Relaxed crystal structures

Ta2WO7 (Immm), relaxed in r2SCAN+rVV10:
{"group": "Immm", "cell": {"a": 3.097, "b": 3.783, "c": 21.601}, "sites": [["Ta", "4i", 0, 0, 0.1574], ["W", "2b", 0, 0.5, 0.5], ["O", "2c", 0.5, 0.5, 0], ["O", "4j", 0.5, 0, 0.0877], ["O", "4j", 0.5, 0, 0.209], ["O", "4j", 0.5, 0, 0.3569]]}

Ta2WO7 (P21/c), relaxed in r2SCAN+rVV10:
{"group": "P2_1/c", "cell": {"a": 17.154, "b": 4.878, "c": 5.561, "beta": 91.02}, "sites": [["W", "4e", 0.0639, 0.9908, 0.1047], ["Ta", "4e", 0.2193, 0.0026, 0.4439], ["Ta", "4e", 0.4211, 0.0025, 0.3197], ["O", "4e", 0.0332, 0.2075, 0.8129], ["O", "4e", 0.1074, 0.6824, 0.9146], ["O", "4e", 0.1714, 0.1859, 0.113], ["O", "4e", 0.2412, 0.698, 0.2153], ["O", "4e", 0.3202, 0.1497, 0.3816], ["O", "4e", 0.3987, 0.6957, 0.5467], ["O", "4e", 0.4676, 0.1799, 0.6502]]}

Ta2WO7 (C2/m), relaxed in r2SCAN+rVV10:
{"group": "C2/m", "cell": {"a": 20.795, "b": 3.793, "c": 12.115, "beta": 122.16}, "sites": [["W", "2a", 0, 0, 0], ["W", "4i", 0.0644, 0, 0.596], ["Ta", "4i", 0.1742, 0, -0.0287], ["Ta", "4i", 0.8869, 0, 0.6331], ["Ta", "4i", 0.709, 0, 0.6467], ["O", "2b", 0, 0.5, 0], ["O", "4i", 0.7069, 0, -0.0069], ["O", "4i", 0.3672, 0, 0.5779], ["O", "4i", 0.5934, 0, 0.6041], ["O", "4i", 0.1743, 0, 0.6004], ["O", "4i", 0.0938, 0, -0.0065], ["O", "4i", 0.9427, 0, 0.8067], ["O", "4i", 0.1194, 0, 0.7889], ["O", "4i", 0.7568, 0, 0.8197], ["O", "4i", 0.9712, 0, 0.6004], ["O", "4i", 0.7882, 0, 0.6197]]}

Ta2WO7 (C2/c), relaxed in r2SCAN+rVV10:
{"group": "C2/c", "cell": {"a": 17.608, "b": 4.82, "c": 5.522, "beta": 88.78}, "sites": [["W", "4c", 0.25, 0.25, 0], ["Ta", "8f", 0.4015, 0.252, 0.3149], ["O", "8f", 0.2912, 0.9304, 0.805], ["O", "8f", 0.3538, 0.4394, 1.0004], ["O", "8f", 0.4234, 0.9462, 0.0907], ["O", "4e", 0, 0.9054, 0.25]]}

Ta2WO7 (P2/c), relaxed in r2SCAN+rVV10:
{"group": "P2/n", "cell": {"a": 20.528, "b": 4.823, "c": 4.643, "beta": 88.96}, "sites": [["W", "4g", 0.0304, 0.7863, -0.0012], ["Ta", "4g", 0.1126, 0.2848, 0.502], ["Ta", "4g", 0.1867, 0.7763, 0.0048], ["O", "4g", 0.0375, 0.1064, 0.2775], ["O", "4g", 0.0341, 0.4181, 0.76], ["O", "4g", 0.1053, 0.6048, 0.2399], ["O", "4g", 0.1062, 0.9529, 0.7846], ["O", "4g", 0.1715, 0.0862, 0.2662], ["O", "4g", 0.1707, 0.4665, 0.7502], ["O", "2e", 0.25, 0.617, 0.25], ["O", "2f", 0.25, 0.9344, 0.75]]}

Ta2WO7 (P21/c), relaxed in r2SCAN+rVV10:
{"group": "P2_1/c", "cell": {"a": 34.3, "b": 4.878, "c": 5.563, "beta": 91.09}, "sites": [["W", "4e", 0.038, 0.008, 0.1559], ["W", "4e", 0.102, 0.9914, 0.3646], ["Ta", "4e", 0.1797, 0.0023, 0.7038], ["Ta", "4e", 0.2806, 0.0025, 0.5803], ["Ta", "4e", 0.3595, 0.9977, 0.9417], ["Ta", "4e", 0.4606, 0.9976, 0.8194], ["O", "4e", 0.0156, 0.3104, 0.3482], ["O", "4e", 0.0536, 0.7891, 0.4443], ["O", "4e", 0.0864, 0.2104, 0.0745], ["O", "4e", 0.1239, 0.6837, 0.1733], ["O", "4e", 0.1557, 0.1865, 0.3731], ["O", "4e", 0.1908, 0.6981, 0.475], ["O", "4e", 0.2302, 0.1495, 0.6418], ["O", "4e", 0.2695, 0.6955, 0.8071], ["O", "4e", 0.3038, 0.1798, 0.9112], ["O", "4e", 0.3363, 0.8202, 0.6109], ["O", "4e", 0.3707, 0.3047, 0.715], ["O", "4e", 0.41, 0.8516, 0.8804], ["O", "4e", 0.4494, 0.3046, 0.0461], ["O", "4e", 0.4837, 0.8203, 0.1502]]}

Ta2WO7 (P21), relaxed in r2SCAN+rVV10:
{"group": "P2_1", "cell": {"a": 8.518, "b": 4.681, "c": 17.559, "beta": 101.69}, "sites": [["W", "2a", 0.1252, 0.5, 0.0669], ["W", "2a", 0.4267, 0.4894, 0.0636], ["W", "2a", 0.2073, 0.475, 0.9337], ["Ta", "2a", 0.3274, 0.0141, 0.2081], ["Ta", "2a", 0.7036, 0.4912, 0.2101], ["Ta", "2a", 0.9365, 0.0156, 0.3404], ["Ta", "2a", 0.259, 0.511, 0.3597], ["Ta", "2a", 0.5779, -0.0118, 0.3658], ["Ta", "2a", 0.179, 0.0071, 0.509], ["O", "2a", 0.9375, 0.25, 0.0264], ["O", "2a", 0.2566, 0.194, 0.0245], ["O", "2a", 0.5823, 0.2192, 0.0294], ["O", "2a", 0.8124, 0.2338, 0.1637], ["O", "2a", 0.1692, 0.2606, 0.1631], ["O", "2a", 0.4895, 0.2884, 0.1718], ["O", "2a", 0.078, 0.2716, 0.3108], ["O", "2a", 0.4024, 0.2419, 0.3133], ["O", "2a", 0.7408, 0.2408, 0.312], ["O", "2a", 0.9709, 0.2178, 0.4526], ["O", "2a", 0.2855, 0.2563, 0.4506], ["O", "2a", 0.6503, 0.2617, 0.449], ["O", "2a", 0.2142, 0.2712, 0.5979], ["O", "2a", 0.5519, 0.2362, 0.5936], ["O", "2a", 0.8845, 0.2756, 0.5943], ["O", "2a", 0.1254, 0.2404, 0.7365], ["O", "2a", 0.4518, 0.3001, 0.7359], ["O", "2a", 0.7713, 0.2581, 0.7306], ["O", "2a", 0.3618, 0.2215, 0.8834], ["O", "2a", 0.6885, 0.2615, 0.8799], ["O", "2a", 0.0317, 0.2536, 0.891]]}

Ta2WO7 (P21/c), relaxed in r2SCAN+rVV10:
{"group": "P2_1/c", "cell": {"a": 17.512, "b": 4.88, "c": 5.559, "beta": 98.89}, "sites": [["W", "4e", 0.0633, 0.9904, 0.1322], ["Ta", "4e", 0.2177, 0.0028, 0.5335], ["Ta", "4e", 0.4214, 0.003, 0.6337], ["O", "4e", 0.033, 0.207, 0.8268], ["O", "4e", 0.1061, 0.6825, 0.9609], ["O", "4e", 0.1703, 0.1868, 0.1869], ["O", "4e", 0.2384, 0.7022, 0.3137], ["O", "4e", 0.3196, 0.1454, 0.5392], ["O", "4e", 0.4004, 0.699, 0.3956], ["O", "4e", 0.4671, 0.1807, 0.3323]]}

Ta2WO7 (P21/c), relaxed in r2SCAN+rVV10:
{"group": "P2_1/c", "cell": {"a": 17.497, "b": 4.824, "c": 5.548, "beta": 99.6}, "sites": [["W", "4e", 0.0628, -0.016, 0.1348], ["Ta", "4e", 0.2208, 0.0053, 0.8948], ["Ta", "4e", 0.4208, 0.0043, 0.1318], ["O", "4e", 0.0287, 0.2769, 0.8778], ["O", "4e", 0.1119, 0.6885, 0.3697], ["O", "4e", 0.1691, 0.1979, 0.1781], ["O", "4e", 0.2443, 0.7059, 0.142], ["O", "4e", 0.3208, 0.1582, 0.0123], ["O", "4e", 0.3986, 0.6944, 0.8942], ["O", "4e", 0.4681, 0.1788, 0.8305]]}

Ta2WO7 (P-1), relaxed in r2SCAN+rVV10:
{"group": "P-1", "cell": {"a": 17.473, "b": 4.851, "c": 5.492, "alpha": 90.75, "beta": 91.11, "gamma": 88.68}, "sites": [["W", "2i", 0.2592, 0.2442, 0.0259], ["W", "2i", 0.3809, 0.2233, 0.2617], ["Ta", "2i", 0.0983, 0.2468, 0.6866], ["Ta", "2i", 0.251, 0.7195, 0.5287], ["Ta", "2i", 0.4184, 0.7357, 0.7734], ["Ta", "2i", 0.0993, 0.7584, 0.1837], ["O", "2i", 0.2852, 0.9295, 0.8087], ["O", "2i", 0.2815, 0.0224, 0.3185], ["O", "2i", 0.2069, 0.5582, 0.2108], ["O", "2i", 0.2089, 0.4138, 0.7115], ["O", "2i", 0.3553, 0.4491, 0.963], ["O", "2i", 0.3526, 0.5488, 0.5019], ["O", "2i", 0.1488, 0.059, 0.0167], ["O", "2i", 0.1458, 0.9204, 0.5157], ["O", "2i", 0.4221, 0.9361, 0.0717], ["O", "2i", 0.4174, 0.0341, 0.5636], ["O", "2i", 0.0759, 0.5545, 0.9081], ["O", "2i", 0.0777, 0.4419, 0.4095], ["O", "2i", -0.0007, 0.9054, 0.2499], ["O", "2i", 0.4836, 0.4024, 0.2457]]}

SnTa2O7 (P21/c), no spin, relaxed in r2SCAN+rVV10:
{"group": "P2_1/c", "cell": {"a": 17.626, "b": 4.838, "c": 5.571, "beta": 88.85}, "sites": [["Sn", "4e", 0.0749, 0.996, 0.1556], ["Ta", "4e", 0.2273, 0.002, 0.483], ["Ta", "4e", 0.4228, 0.0036, 0.3302], ["O", "4e", 0.0318, 0.1788, 0.8543], ["O", "4e", 0.1185, 0.6673, 0.9626], ["O", "4e", 0.1804, 0.1878, 0.1631], ["O", "4e", 0.2493, 0.6975, 0.2515], ["O", "4e", 0.3248, 0.1546, 0.4034], ["O", "4e", 0.4009, 0.6956, 0.5596], ["O", "4e", 0.4687, 0.1798, 0.654]]}

SnTa2O7 (Pnna), no spin, relaxed in r2SCAN+rVV10:
{"group": "Pnna", "cell": {"a": 4.968, "b": 4.543, "c": 21.011}, "sites": [["Sn", "4c", 0.25, 0, 0.0386], ["Ta", "4c", 0.25, 0, 0.1874], ["Ta", "4c", 0.25, 0, 0.6111], ["O", "4d", 0.0959, 0.25, 0.25], ["O", "8e", 0.0564, 0.2429, 0.6688], ["O", "8e", 0.0729, 0.2357, 0.1103], ["O", "8e", 0.0915, 0.2499, 0.9646]]}

TiTa2O7 (P21/c), no spin, relaxed in r2SCAN+rVV10:
{"group": "P2_1/c", "cell": {"a": 17.312, "b": 4.783, "c": 5.484, "beta": 89.88}, "sites": [["Ti", "4e", 0.0698, 0.9816, 0.1399], ["Ta", "4e", 0.2205, 0.0054, 0.4656], ["Ta", "4e", 0.4201, 0.0064, 0.3299], ["O", "4e", 0.03, 0.1804, 0.8578], ["O", "4e", 0.11, 0.6781, 0.945], ["O", "4e", 0.1713, 0.1812, 0.1442], ["O", "4e", 0.2435, 0.6912, 0.2443], ["O", "4e", 0.3202, 0.1581, 0.3968], ["O", "4e", 0.3981, 0.6897, 0.5498], ["O", "4e", 0.4682, 0.1759, 0.6549]]}

TiTa2O7 (Pnna), no spin, relaxed in r2SCAN+rVV10:
{"group": "Pnna", "cell": {"a": 4.872, "b": 4.526, "c": 20.524}, "sites": [["Ti", "4c", 0.25, 0, 0.0356], ["Ta", "4c", 0.25, 0, 0.1857], ["Ta", "4c", 0.25, 0, 0.608], ["O", "4d", 0.0925, 0.25, 0.25], ["O", "8e", 0.0614, 0.2408, 0.6682], ["O", "8e", 0.0763, 0.2294, 0.1055], ["O", "8e", 0.0832, 0.2391, 0.9677]]}
